Relaxed structures from a DFT study of S substituting for Co at the coincidence interface of B20 CoSi(001) with Ta-terminated WC-type TaN(0001)

They can include metastable forms and reference structures, such as a clean host or a free molecule. Learned potentials proposed many of the starting structures, and made any amorphous part.

A periodic cell (Co79N63SSi80Ta84), relaxed in r2SCAN with the first 74 atoms held:
307
Lattice="8.7644 0 0 -4.3822 17.5288 0 -0.3116 -1.0505 22.454" pbc="T T T"
Co 3.882 3.992 0.503
Co -0.502 4.121 0.508
Co 3.947 8.681 0.545
Co -0.561 8.758 0.528
Si 7.466 1.862 0.631
Si 3.067 6.29 0.577
Si -1.336 6.476 0.585
Si 2.982 1.716 0.663
Si 3.086 10.933 0.671
Si -1.466 11.014 0.71
Co -0.606 13.179 0.732
Co -0.593 17.106 0.742
Co 4.016 17.264 0.721
Co 4.055 13.082 0.756
Si 3.081 15.164 0.82
Si 1.692 13.062 0.906
Si -1.637 15.138 0.925
Si 1.684 17.248 0.906
Si 1.688 8.6 0.998
Si 1.69 4.043 1.128
Si 6.053 4.155 1.085
Co 0.833 6.434 1.306
Co 5.19 6.435 1.349
Si 6.054 8.641 1.275
Co 0.816 10.894 1.315
Co 5.2 1.917 1.366
Co 0.803 1.946 1.489
Co 0.853 15.151 1.524
Si -2.711 17.23 1.525
Co 5.17 10.843 1.577
Si -2.705 12.961 1.594
Co -3.662 15.147 1.78
N -0.018 4.941 19.437
N -0.019 -0.039 19.543
N 2.909 -0.026 19.532
N 5.828 0.007 19.532
N 7.292 2.448 19.5
N 1.429 2.474 19.473
N 4.379 2.505 19.486
N 2.913 4.954 19.464
N 5.825 4.983 19.461
N -1.473 7.415 19.494
N 1.437 7.44 19.463
N 4.38 7.473 19.518
N 0.001 9.927 19.483
N 2.921 9.933 19.542
N -2.922 9.959 19.544
N -1.463 12.439 19.6
N 1.44 12.474 19.552
N 4.381 12.469 19.633
N -2.93 14.991 19.624
N 0.008 15.025 19.561
N 2.909 14.967 19.618
Ta -1.467 4.138 20.834
Ta 2.89 1.722 20.862
Ta 2.886 6.648 20.875
Ta -1.422 9.074 20.869
Ta 4.372 -0.806 21.004
Ta 7.263 -0.847 20.96
Ta 0.023 1.628 21.005
Ta 5.803 1.726 21.044
Ta 1.437 4.118 21.017
Ta 4.364 4.226 20.956
Ta 0.008 6.552 20.969
Ta 5.821 6.644 21.05
Ta 1.441 9.048 21.025
Ta 4.381 9.159 21.033
Ta 0.008 11.543 21.02
Ta 2.894 11.606 20.99
Ta -1.439 14.159 20.99
Ta 1.46 -0.855 21.132
Ta 1.414 14.095 21.057
Ta -2.907 11.592 21.153
Ta 4.412 14.145 21.185
Co -1.385 5.443 2.612
Co 3.007 5.404 2.642
Co 7.35 1.011 2.738
Si 3.899 3.249 2.731
Si -0.52 3.288 2.735
Si -0.476 7.742 2.697
Si 3.874 7.719 2.708
Co -1.371 9.907 2.734
Co 2.964 9.857 2.7
Co 3.029 1.023 2.821
Si -0.451 12.131 2.855
Si 3.841 12.108 2.903
Co 2.948 14.186 2.886
Si -0.472 16.413 2.945
Co -1.376 14.231 2.977
Si 3.81 16.46 2.968
Si 0.868 5.498 3.453
Si 5.262 5.493 3.467
Si 0.862 9.928 3.51
Si 0.843 1.105 3.642
Si 5.256 1.081 3.585
Co 1.751 3.237 3.6
Co 6.128 3.233 3.582
Co 1.745 7.665 3.565
Co 6.142 7.666 3.562
Si 5.253 9.906 3.611
Si 0.862 14.265 3.706
Co -2.634 12.047 3.773
Co 1.724 12.042 3.763
Si -3.538 14.271 3.822
Co -2.645 16.403 3.829
Co 1.724 16.388 3.808
Co -0.449 4.194 4.838
Co 3.964 4.18 4.832
Si 3.074 6.332 4.838
Si -1.3 6.339 4.861
Co -0.438 8.594 4.852
Co 3.944 8.573 4.864
Co 3.943 -0.183 5.043
Co 8.301 -0.179 5.047
Si 3.059 1.948 4.979
Si 7.436 1.955 4.979
Si -1.291 10.733 5.004
Si 3.059 10.713 4.998
Co -0.447 12.961 5.066
Co 3.914 12.951 5.064
Si 3.042 15.103 5.144
Si -1.322 15.112 5.155
Si 6.101 4.147 5.713
Si 1.679 4.159 5.684
Co 0.819 6.395 5.719
Co 5.237 6.398 5.708
Si 1.701 8.545 5.707
Si 6.113 8.547 5.725
Co 0.805 2.025 5.846
Co 5.229 2.002 5.829
Si 1.665 -0.216 5.91
Si 6.071 -0.232 5.909
Co 0.819 10.78 5.865
Co 5.202 10.792 5.863
Si -2.685 12.924 5.931
Si 1.691 12.919 5.913
Co -3.585 15.172 6.019
Co 0.813 15.158 5.995
Co 3.028 5.465 6.936
Si 3.905 3.329 7.044
Co -1.328 5.477 7.005
Co 2.992 1.119 7.148
Si -0.468 7.712 7.113
Si 3.941 7.716 7.051
Co 3.015 9.845 7.098
Co -1.344 9.852 7.105
Co 7.396 1.123 7.153
Si -0.488 3.357 7.201
Si -0.489 12.095 7.303
Si 3.893 12.095 7.301
Co -1.389 14.249 7.288
Co 2.996 14.244 7.275
Si -0.501 16.498 7.303
Si 3.876 16.518 7.378
Si 5.344 5.577 7.835
Co 1.747 3.356 7.928
Si 0.835 5.531 7.885
Co 1.753 7.669 7.892
Si 5.32 9.941 7.933
Si 0.818 1.224 8.048
Si 5.276 1.211 8.014
Co 6.194 3.297 8.027
Co 6.212 7.64 7.969
Si 0.873 9.905 7.963
Co 1.743 12.034 8.116
Si -3.534 14.324 8.146
Si 0.869 14.306 8.131
Co -2.614 12.048 8.169
Co -2.656 16.506 8.167
Co 1.763 16.464 8.188
Co 4.037 4.286 9.047
Si 3.047 6.28 9.067
Co 4.027 8.639 9.147
Si 3.057 2.089 9.335
Co -0.41 8.609 9.308
Co 3.93 -0.044 9.362
Co -0.47 4.323 9.434
Co -0.467 13.021 9.483
Co 3.905 13.007 9.483
Co 8.277 0.006 9.571
Si 3.078 10.72 9.553
Si -1.343 15.242 9.637
Si -1.292 10.8 9.741
Si -1.303 6.456 9.757
Si 3.026 15.166 9.814
Si 7.406 2.201 9.941
Si 2.03 4.338 9.989
Si 1.855 8.532 9.969
Si 6.17 8.634 9.987
Si 5.995 4.434 10.068
Co 1.017 6.419 10.103
Si 6.012 -0.015 10.22
Si 1.755 0.092 10.187
Co 0.953 2.313 10.176
Co 5.088 2.261 10.154
Co 0.9 10.613 10.219
Co 5.235 10.716 10.246
Si 1.675 12.852 10.232
Si -2.712 13.013 10.249
Co 0.784 15.226 10.316
Co -3.515 15.295 10.332
S 4.284 7.16 10.651
Ta 2.888 1.563 12.179
Ta 4.315 4.08 12.173
Ta 5.871 6.555 12.228
Ta 4.293 9.114 12.223
Ta -1.493 9.198 12.221
Ta 2.911 11.624 12.245
Ta -0.029 1.498 12.284
Ta 5.842 1.561 12.346
Ta 7.289 4 12.26
Ta 1.357 4.084 12.316
Ta -0.095 6.572 12.267
Ta 2.763 6.563 12.316
Ta -0.004 11.707 12.304
Ta 4.35 14.066 12.327
Ta -1.453 14.156 12.255
Ta 2.927 16.551 12.281
Ta -0.012 16.663 12.288
Ta 1.409 9.172 12.364
Ta -2.947 11.654 12.434
Ta 1.477 14.163 12.423
Ta -2.968 16.578 12.439
N 1.429 2.389 13.719
N 4.35 2.434 13.692
N 2.874 4.918 13.728
N 5.801 4.911 13.689
N 1.394 7.448 13.75
N -1.518 7.475 13.709
N 4.332 7.452 13.721
N 2.895 9.953 13.749
N -0.019 -0.112 13.829
N 2.901 -0.074 13.777
N 5.821 -0.106 13.783
N 7.291 2.408 13.774
N -0.066 4.941 13.756
N 5.8 9.946 13.753
N -0.044 10.005 13.761
N 1.442 12.449 13.801
N 4.371 12.445 13.843
N -1.477 12.488 13.81
N -2.937 14.916 13.811
N 2.926 14.938 13.839
N -0.02 14.972 13.791
Ta 4.349 4.104 15.134
Ta 5.802 6.614 15.143
Ta -0.023 1.59 15.196
Ta 2.898 1.6 15.158
Ta 5.818 1.594 15.193
Ta 1.425 4.099 15.166
Ta 7.267 4.101 15.159
Ta -0.045 6.619 15.166
Ta 2.886 6.612 15.166
Ta -1.496 9.126 15.168
Ta 1.425 9.124 15.195
Ta 4.352 9.116 15.177
Ta -0.023 11.634 15.222
Ta 2.903 11.623 15.22
Ta -1.473 14.128 15.236
Ta -0.019 16.629 15.215
Ta 2.904 16.619 15.23
Ta -2.94 11.625 15.255
Ta 1.446 14.123 15.258
Ta 4.369 14.118 15.264
Ta -2.936 16.617 15.252
N 1.438 2.441 16.616
N 4.359 2.448 16.608
N 7.281 2.435 16.624
N -0.026 4.945 16.6
N 2.895 4.943 16.596
N 5.811 4.952 16.59
N -1.496 7.45 16.604
N 1.431 7.454 16.612
N 4.36 7.456 16.609
N -0.023 9.958 16.637
N 2.904 9.957 16.647
N -0.017 -0.069 16.674
N 2.904 -0.061 16.657
N 5.826 -0.061 16.66
N 5.818 9.954 16.653
N -1.478 12.464 16.693
N 1.448 12.459 16.683
N 4.367 12.46 16.707
N -2.936 14.957 16.71
N -0.016 14.968 16.687
N 2.912 14.959 16.704
Ta -1.486 4.12 18.029
Ta 4.363 4.13 18.041
Ta -0.022 6.617 18.047
Ta 2.903 6.622 18.04
Ta -0.02 1.613 18.082
Ta 2.904 1.622 18.052
Ta 5.824 1.625 18.084
Ta 1.441 4.122 18.052
Ta 5.82 6.626 18.061
Ta -1.48 9.119 18.061
Ta 1.448 9.123 18.083
Ta 4.369 9.128 18.096
Ta -0.012 11.628 18.116
Ta 2.912 11.627 18.126
Ta -1.47 14.136 18.148
Ta 1.449 14.138 18.145
Ta -2.937 16.642 18.148
Ta 2.906 16.641 18.121
Ta -0.013 16.654 18.113
Ta -2.934 11.631 18.16
Ta 4.372 14.133 18.187

A periodic cell (Co79N63SSi80Ta84), relaxed in r2SCAN with the first 74 atoms held:
307
Lattice="8.7644 0 0 -4.3822 17.5288 0 -0.3116 -1.0505 22.454" pbc="T T T"
Co 3.882 3.992 0.503
Co -0.502 4.121 0.508
Co 3.947 8.681 0.545
Co -0.561 8.758 0.528
Si 7.466 1.862 0.631
Si 3.067 6.29 0.577
Si -1.336 6.476 0.585
Si 2.982 1.716 0.663
Si 3.086 10.933 0.671
Si -1.466 11.014 0.71
Co -0.606 13.179 0.732
Co -0.593 17.106 0.742
Co 4.016 17.264 0.721
Co 4.055 13.082 0.756
Si 3.081 15.164 0.82
Si 1.692 13.062 0.906
Si -1.637 15.138 0.925
Si 1.684 17.248 0.906
Si 1.688 8.6 0.998
Si 1.69 4.043 1.128
Si 6.053 4.155 1.085
Co 0.833 6.434 1.306
Co 5.19 6.435 1.349
Si 6.054 8.641 1.275
Co 0.816 10.894 1.315
Co 5.2 1.917 1.366
Co 0.803 1.946 1.489
Co 0.853 15.151 1.524
Si -2.711 17.23 1.525
Co 5.17 10.843 1.577
Si -2.705 12.961 1.594
Co -3.662 15.147 1.78
N -0.018 4.941 19.437
N -0.019 -0.039 19.543
N 2.909 -0.026 19.532
N 5.828 0.007 19.532
N 7.292 2.448 19.5
N 1.429 2.474 19.473
N 4.379 2.505 19.486
N 2.913 4.954 19.464
N 5.825 4.983 19.461
N -1.473 7.415 19.494
N 1.437 7.44 19.463
N 4.38 7.473 19.518
N 0.001 9.927 19.483
N 2.921 9.933 19.542
N -2.922 9.959 19.544
N -1.463 12.439 19.6
N 1.44 12.474 19.552
N 4.381 12.469 19.633
N -2.93 14.991 19.624
N 0.008 15.025 19.561
N 2.909 14.967 19.618
Ta -1.467 4.138 20.834
Ta 2.89 1.722 20.862
Ta 2.886 6.648 20.875
Ta -1.422 9.074 20.869
Ta 4.372 -0.806 21.004
Ta 7.263 -0.847 20.96
Ta 0.023 1.628 21.005
Ta 5.803 1.726 21.044
Ta 1.437 4.118 21.017
Ta 4.364 4.226 20.956
Ta 0.008 6.552 20.969
Ta 5.821 6.644 21.05
Ta 1.441 9.048 21.025
Ta 4.381 9.159 21.033
Ta 0.008 11.543 21.02
Ta 2.894 11.606 20.99
Ta -1.439 14.159 20.99
Ta 1.46 -0.855 21.132
Ta 1.414 14.095 21.057
Ta -2.907 11.592 21.153
Ta 4.412 14.145 21.185
Co -1.398 5.429 2.615
Co 2.999 5.39 2.647
Co 7.345 0.99 2.726
Si 3.892 3.235 2.73
Si -0.528 3.273 2.731
Si -0.491 7.718 2.711
Si 3.859 7.695 2.722
Co 2.95 9.828 2.703
Co -1.385 9.879 2.744
Co 3.028 1.005 2.813
Si -0.467 12.089 2.863
Si 3.824 12.068 2.909
Co 2.942 14.15 2.875
Si -0.481 16.38 2.933
Co -1.382 14.197 2.973
Si 3.798 16.433 2.959
Si 0.855 5.473 3.458
Si 5.243 5.47 3.475
Si 0.843 9.877 3.528
Si 5.252 1.041 3.568
Si 0.837 1.067 3.627
Co 1.747 3.211 3.599
Co 6.118 3.206 3.574
Co 1.73 7.628 3.587
Co 6.123 7.633 3.579
Si 5.23 9.861 3.624
Si 0.853 14.201 3.695
Co -2.649 11.988 3.778
Co 1.712 11.977 3.771
Si -3.555 14.213 3.811
Co 1.72 16.334 3.792
Co -2.651 16.353 3.812
Co 3.949 4.143 4.848
Co -0.459 4.157 4.833
Si -1.33 6.3 4.88
Si 3.047 6.287 4.876
Co -0.47 8.542 4.884
Co 3.917 8.525 4.897
Si 3.058 1.905 4.958
Si 7.427 1.902 4.953
Si 3.034 10.649 5.035
Si -1.328 10.663 5.045
Co -0.438 17.282 5.014
Co 3.907 17.29 5.031
Co -0.464 12.884 5.07
Co 3.901 12.876 5.074
Si -1.341 15.031 5.136
Si 3.031 15.028 5.129
Si 1.673 4.103 5.691
Si 6.087 4.09 5.697
Co 0.79 6.341 5.742
Co 5.197 6.344 5.747
Si 1.667 8.478 5.748
Co 0.791 1.948 5.812
Co 5.23 1.939 5.808
Si 6.072 8.474 5.773
Co 0.789 10.692 5.91
Co 5.173 10.702 5.921
Si -2.715 12.828 5.938
Si 1.671 12.819 5.926
Si -2.737 17.231 5.875
Si 1.682 17.208 5.889
Co -3.6 15.084 6.001
Co 0.812 15.052 5.966
Co -1.379 5.398 7.005
Co 3.011 5.398 6.994
Co 2.999 1.015 7.069
Co 7.397 1.035 7.12
Si -0.505 3.277 7.139
Si 3.922 3.256 7.064
Si 3.882 7.638 7.123
Co 2.971 9.757 7.149
Si -0.524 7.625 7.178
Co -1.395 9.755 7.169
Si -0.522 16.371 7.204
Si -0.523 11.988 7.318
Si 3.857 11.993 7.339
Co -1.419 14.142 7.264
Co 2.98 14.142 7.255
Si 3.864 16.421 7.353
Si 5.276 5.459 7.842
Co 1.746 3.229 7.878
Si 0.826 5.439 7.858
Co 1.701 7.572 7.947
Si 0.778 1.104 8.002
Si 5.296 1.089 7.964
Co 6.196 3.171 8.016
Co 6.138 7.553 8.031
Si 0.827 9.781 8.032
Si 5.252 9.812 8.031
Si -3.571 14.224 8.136
Si 0.852 14.198 8.114
Co -2.675 16.395 8.106
Co -2.655 11.945 8.188
Co 1.715 11.916 8.157
Co 1.771 16.32 8.15
Co 4.028 4.121 9.134
Co 3.949 -0.226 9.198
Si 2.945 1.81 9.166
Co -0.473 4.209 9.306
Si 3.046 6.257 9.252
Co 3.913 8.503 9.266
Co -0.49 8.481 9.412
Co -0.492 12.922 9.466
Co 3.866 12.933 9.519
Si -1.365 15.107 9.547
Co 8.285 -0.117 9.586
Si 3.02 10.584 9.655
Si -1.351 10.675 9.736
Si 7.405 2.073 9.868
Si 1.912 4.188 9.897
Si -1.334 6.344 9.856
Si 3.007 15.1 9.87
Si 6.113 4.338 9.991
Co 0.954 2.157 10.149
Co 0.942 6.192 10.072
Co 5.057 6.323 10.076
Si 1.771 8.305 10.102
Si 5.981 -0.166 10.188
Si 1.838 -0.062 10.165
Si 5.995 8.413 10.159
Si 1.629 12.789 10.248
Si -2.728 12.96 10.245
Co 0.832 10.507 10.294
Co 5.199 10.642 10.295
Co -3.503 15.242 10.314
Co 0.729 15.162 10.287
S 4.347 2.497 10.656
Ta 2.896 6.69 12.146
Ta 7.325 4.103 12.231
Ta 4.345 4.253 12.199
Ta -1.441 9.265 12.232
Ta -1.467 14.178 12.243
Ta -0.055 1.538 12.278
Ta 2.799 1.605 12.262
Ta 5.84 1.614 12.252
Ta 1.385 4.175 12.296
Ta -0.023 6.704 12.282
Ta 5.883 6.719 12.307
Ta 4.339 9.17 12.253
Ta 2.926 11.652 12.26
Ta -0.001 11.767 12.311
Ta 4.346 14.087 12.327
Ta 2.92 16.571 12.296
Ta -0.051 16.697 12.254
Ta 1.467 9.256 12.4
Ta -2.942 11.676 12.448
Ta 1.472 14.187 12.416
Ta -3.003 16.596 12.444
N 5.808 -0.054 13.734
N 1.414 2.448 13.728
N 4.335 2.482 13.7
N 7.28 2.468 13.726
N -0.036 5.025 13.738
N 2.895 5.003 13.682
N 5.833 4.985 13.687
N -1.464 7.542 13.749
N 1.45 7.504 13.735
N 4.378 7.502 13.727
N -0.04 -0.069 13.83
N 2.878 -0.046 13.777
N -0.02 10.039 13.779
N 2.931 10.006 13.791
N 5.831 9.984 13.776
N -1.469 12.518 13.818
N 1.447 12.486 13.812
N -2.943 14.945 13.812
N -0.024 15.008 13.771
N 2.923 14.969 13.842
N 4.378 12.475 13.853
Ta 1.436 4.145 15.149
Ta 4.361 4.145 15.127
Ta 7.281 4.143 15.143
Ta 2.91 6.655 15.136
Ta -0.03 1.63 15.187
Ta 2.896 1.637 15.165
Ta 5.811 1.634 15.159
Ta -0.013 6.663 15.166
Ta 5.83 6.655 15.163
Ta -1.47 9.164 15.187
Ta 1.452 9.16 15.211
Ta 4.376 9.153 15.196
Ta -0.011 11.667 15.231
Ta 2.913 11.659 15.234
Ta -1.472 14.16 15.233
Ta -0.024 16.663 15.198
Ta 2.896 16.654 15.223
Ta -2.928 11.658 15.265
Ta 4.368 14.149 15.267
Ta 1.446 14.156 15.256
Ta -2.944 16.648 15.253
N 5.82 -0.032 16.646
N 1.437 2.471 16.609
N 4.364 2.474 16.597
N 7.278 2.462 16.608
N -0.016 4.971 16.592
N 2.904 4.973 16.583
N 5.822 4.975 16.589
N -1.476 7.475 16.615
N 1.451 7.476 16.611
N 4.371 7.478 16.614
N -0.008 9.984 16.649
N -0.022 -0.044 16.67
N 2.903 -0.039 16.654
N 2.918 9.982 16.66
N 5.831 9.98 16.665
N -1.472 12.49 16.698
N 1.453 12.485 16.689
N 4.372 12.485 16.714
N -2.936 14.981 16.71
N -0.017 14.993 16.682
N 2.91 14.983 16.703
Ta 2.905 1.636 18.05
Ta -1.481 4.132 18.022
Ta 1.445 4.135 18.047
Ta 4.367 4.143 18.036
Ta -0.014 6.628 18.047
Ta 2.911 6.634 18.035
Ta -0.021 1.627 18.077
Ta 5.824 1.638 18.075
Ta 5.827 6.637 18.065
Ta -1.472 9.132 18.068
Ta 1.456 9.135 18.088
Ta 4.376 9.14 18.103
Ta -0.008 11.641 18.12
Ta 2.916 11.642 18.132
Ta -1.469 14.151 18.147
Ta 1.45 14.152 18.145
Ta -2.938 16.655 18.147
Ta -0.014 16.668 18.107
Ta 2.904 16.656 18.117
Ta -2.93 11.645 18.165
Ta 4.373 14.147 18.188

A periodic cell (Co79N63SSi80Ta84), relaxed in r2SCAN with the first 74 atoms held:
307
Lattice="8.7644 0 0 -4.3822 17.5288 0 -0.3116 -1.0505 22.454" pbc="T T T"
Co 3.882 3.992 0.503
Co -0.502 4.121 0.508
Co 3.947 8.681 0.545
Co -0.561 8.758 0.528
Si 7.466 1.862 0.631
Si 3.067 6.29 0.577
Si -1.336 6.476 0.585
Si 2.982 1.716 0.663
Si 3.086 10.933 0.671
Si -1.466 11.014 0.71
Co -0.606 13.179 0.732
Co -0.593 17.106 0.742
Co 4.016 17.264 0.721
Co 4.055 13.082 0.756
Si 3.081 15.164 0.82
Si 1.692 13.062 0.906
Si -1.637 15.138 0.925
Si 1.684 17.248 0.906
Si 1.688 8.6 0.998
Si 1.69 4.043 1.128
Si 6.053 4.155 1.085
Co 0.833 6.434 1.306
Co 5.19 6.435 1.349
Si 6.054 8.641 1.275
Co 0.816 10.894 1.315
Co 5.2 1.917 1.366
Co 0.803 1.946 1.489
Co 0.853 15.151 1.524
Si -2.711 17.23 1.525
Co 5.17 10.843 1.577
Si -2.705 12.961 1.594
Co -3.662 15.147 1.78
N -0.018 4.941 19.437
N -0.019 -0.039 19.543
N 2.909 -0.026 19.532
N 5.828 0.007 19.532
N 7.292 2.448 19.5
N 1.429 2.474 19.473
N 4.379 2.505 19.486
N 2.913 4.954 19.464
N 5.825 4.983 19.461
N -1.473 7.415 19.494
N 1.437 7.44 19.463
N 4.38 7.473 19.518
N 0.001 9.927 19.483
N 2.921 9.933 19.542
N -2.922 9.959 19.544
N -1.463 12.439 19.6
N 1.44 12.474 19.552
N 4.381 12.469 19.633
N -2.93 14.991 19.624
N 0.008 15.025 19.561
N 2.909 14.967 19.618
Ta -1.467 4.138 20.834
Ta 2.89 1.722 20.862
Ta 2.886 6.648 20.875
Ta -1.422 9.074 20.869
Ta 4.372 -0.806 21.004
Ta 7.263 -0.847 20.96
Ta 0.023 1.628 21.005
Ta 5.803 1.726 21.044
Ta 1.437 4.118 21.017
Ta 4.364 4.226 20.956
Ta 0.008 6.552 20.969
Ta 5.821 6.644 21.05
Ta 1.441 9.048 21.025
Ta 4.381 9.159 21.033
Ta 0.008 11.543 21.02
Ta 2.894 11.606 20.99
Ta -1.439 14.159 20.99
Ta 1.46 -0.855 21.132
Ta 1.414 14.095 21.057
Ta -2.907 11.592 21.153
Ta 4.412 14.145 21.185
Co -1.416 5.436 2.611
Co 2.976 5.398 2.64
Co 7.326 0.99 2.726
Si 3.87 3.237 2.724
Si -0.547 3.274 2.725
Si -0.509 7.731 2.7
Si 3.839 7.708 2.71
Co 2.928 9.846 2.7
Co -1.405 9.895 2.745
Co 3.009 1.009 2.815
Si -0.484 12.102 2.868
Si 3.807 12.079 2.91
Co 2.924 14.159 2.879
Si -0.5 16.385 2.938
Co -1.402 14.208 2.98
Si 3.782 16.432 2.959
Si 0.83 5.482 3.448
Si 5.218 5.479 3.464
Si 0.82 9.9 3.526
Si 5.227 1.047 3.572
Si 0.813 1.071 3.628
Co 1.719 3.221 3.59
Co 6.093 3.216 3.564
Co 1.701 7.654 3.562
Co 6.097 7.657 3.561
Si 5.201 9.884 3.622
Si 0.83 14.218 3.708
Co -2.675 12.01 3.783
Co 1.687 12.001 3.778
Si -3.577 14.228 3.82
Co 1.696 16.343 3.794
Co -2.673 16.363 3.82
Co -0.507 4.173 4.825
Co 3.894 4.163 4.827
Si 3.005 6.312 4.846
Si 7.383 1.906 4.944
Si -1.372 6.322 4.85
Co -0.509 8.571 4.867
Co 3.862 8.554 4.874
Co 3.902 -0.232 5.027
Co 8.258 -0.23 5.03
Si 3.014 1.908 4.956
Si -1.363 10.693 5.047
Si 2.992 10.675 5.042
Co -0.497 12.911 5.083
Co 3.862 12.902 5.08
Si 2.994 15.045 5.144
Si -1.37 15.056 5.158
Si 1.626 4.122 5.676
Si 6.027 4.107 5.681
Co 0.748 6.376 5.702
Co 5.144 6.381 5.7
Si 1.623 8.508 5.729
Si 6.017 8.521 5.734
Co 5.17 1.949 5.807
Co 0.763 1.968 5.808
Co 0.747 10.719 5.915
Co 5.125 10.737 5.916
Si 1.633 12.845 5.943
Si -2.772 17.249 5.89
Si 1.639 17.227 5.887
Si -2.75 12.857 5.95
Co -3.635 15.108 6.017
Co 0.77 15.087 5.998
Si 3.827 3.286 7.018
Co 2.939 5.448 6.965
Co -1.444 5.462 6.98
Co 2.945 1.049 7.096
Co 7.334 1.054 7.106
Si -0.582 3.275 7.072
Si -0.577 7.668 7.131
Si 3.795 7.669 7.104
Co -1.456 9.792 7.161
Co 2.902 9.774 7.159
Si -0.567 12.015 7.332
Si 3.803 12.014 7.349
Co -1.456 14.178 7.29
Co 2.933 14.173 7.284
Si -0.556 16.422 7.274
Si 3.817 16.449 7.356
Si 0.774 5.451 7.781
Si 5.206 5.524 7.779
Co 6.093 3.213 7.937
Co 1.671 3.325 7.925
Co 6.01 7.653 7.934
Si 5.225 1.12 7.975
Si 0.746 1.163 7.997
Co 1.615 7.547 7.956
Si 0.766 9.783 8.036
Si 5.167 9.849 8.034
Si 0.809 14.23 8.138
Co -2.713 16.438 8.138
Co 1.664 11.919 8.177
Co -2.705 11.971 8.195
Si -3.61 14.258 8.152
Co 1.709 16.386 8.172
Co 3.978 4.222 9.023
Co -0.664 4.244 9.139
Si 3.002 1.913 9.199
Co 3.879 -0.146 9.328
Si 2.958 6.279 9.278
Si -1.527 6.365 9.323
Co 3.823 8.511 9.286
Co -0.581 8.441 9.377
Co 8.209 -0.085 9.517
Co 3.822 12.943 9.523
Co -0.535 12.953 9.485
Si -1.397 15.172 9.599
Si 2.939 10.546 9.71
Si -1.411 10.701 9.73
Si 2.969 15.108 9.844
Si 7.339 2.085 9.922
Si 5.966 4.274 10.021
Co 5.027 6.356 10.039
Co 4.995 2.147 10.109
Co 0.889 2.184 10.081
Si 1.564 8.137 10.115
Si 5.944 8.417 10.145
Si 5.964 -0.069 10.201
Si 1.693 0.021 10.167
Si 2.258 3.938 10.17
Si -2.777 12.987 10.249
Co 0.746 10.482 10.3
Co 5.151 10.65 10.291
Si 1.589 12.788 10.253
Co 0.717 15.188 10.312
Co -3.553 15.282 10.329
S 0.212 5.101 10.762
Ta 2.904 1.577 12.144
Ta 4.374 4.149 12.14
Ta 2.947 6.691 12.138
Ta -1.426 9.261 12.208
Ta -1.45 14.173 12.243
Ta -0.022 1.505 12.274
Ta 5.85 1.598 12.32
Ta 7.349 4.071 12.278
Ta 5.889 6.657 12.27
Ta 0.013 6.807 12.271
Ta 4.357 9.174 12.258
Ta 2.938 11.652 12.263
Ta 0.01 11.758 12.317
Ta 4.361 14.084 12.336
Ta 2.936 16.569 12.277
Ta -0.006 16.681 12.284
Ta 1.487 4.083 12.432
Ta 1.51 9.253 12.372
Ta -2.924 11.672 12.444
Ta 1.488 14.177 12.418
Ta -2.957 16.586 12.451
N 1.454 2.402 13.737
N 4.375 2.458 13.678
N 2.948 4.989 13.708
N 5.856 4.954 13.681
N -1.444 7.522 13.727
N 1.48 7.499 13.733
N 4.404 7.473 13.701
N -0.008 -0.091 13.826
N 2.914 -0.051 13.769
N 5.835 -0.078 13.77
N 7.322 2.437 13.761
N -0.015 4.996 13.753
N 0.008 10.03 13.763
N 2.954 10.001 13.791
N 5.85 9.972 13.767
N -1.455 12.509 13.82
N 1.463 12.48 13.816
N -2.925 14.932 13.82
N -0.007 14.994 13.782
N 2.939 14.961 13.84
N 4.393 12.465 13.852
Ta 4.386 4.13 15.122
Ta 2.933 6.642 15.135
Ta 5.851 6.639 15.149
Ta -0.006 1.61 15.193
Ta 2.921 1.62 15.154
Ta 5.838 1.619 15.18
Ta 1.462 4.13 15.183
Ta 7.305 4.13 15.155
Ta 0.005 6.651 15.161
Ta 4.393 9.141 15.19
Ta -1.452 9.152 15.176
Ta 1.469 9.151 15.204
Ta 0.003 11.657 15.23
Ta 2.927 11.65 15.234
Ta -1.458 14.149 15.237
Ta -0.005 16.649 15.209
Ta 2.916 16.64 15.226
Ta -2.915 11.647 15.263
Ta 1.46 14.146 15.259
Ta 4.384 14.138 15.268
Ta -2.922 16.636 15.253
N 1.455 2.455 16.616
N 4.378 2.465 16.601
N 7.297 2.451 16.619
N -0.002 4.967 16.598
N 2.926 4.969 16.589
N 5.835 4.969 16.588
N -1.464 7.468 16.607
N 1.464 7.47 16.608
N 4.386 7.469 16.608
N 0.002 9.975 16.644
N -0.007 -0.054 16.672
N 2.917 -0.045 16.654
N 5.836 -0.044 16.655
N 2.929 9.974 16.657
N 5.842 9.971 16.659
N -1.462 12.481 16.698
N 1.462 12.477 16.689
N 4.383 12.477 16.713
N -2.925 14.972 16.712
N -0.006 14.984 16.687
N 2.923 14.975 16.705
Ta 2.913 1.631 18.05
Ta -1.474 4.128 18.026
Ta 4.375 4.138 18.037
Ta -0.007 6.626 18.046
Ta 2.919 6.631 18.035
Ta -0.012 1.622 18.081
Ta 5.831 1.633 18.081
Ta 1.453 4.131 18.053
Ta 5.834 6.634 18.062
Ta -1.466 9.127 18.064
Ta 1.462 9.131 18.086
Ta 4.382 9.136 18.1
Ta -0.002 11.636 18.119
Ta 2.922 11.637 18.132
Ta -1.463 14.146 18.149
Ta 1.456 14.147 18.146
Ta -2.931 16.651 18.147
Ta -0.007 16.663 18.111
Ta 2.912 16.651 18.119
Ta -2.925 11.639 18.164
Ta 4.379 14.142 18.189
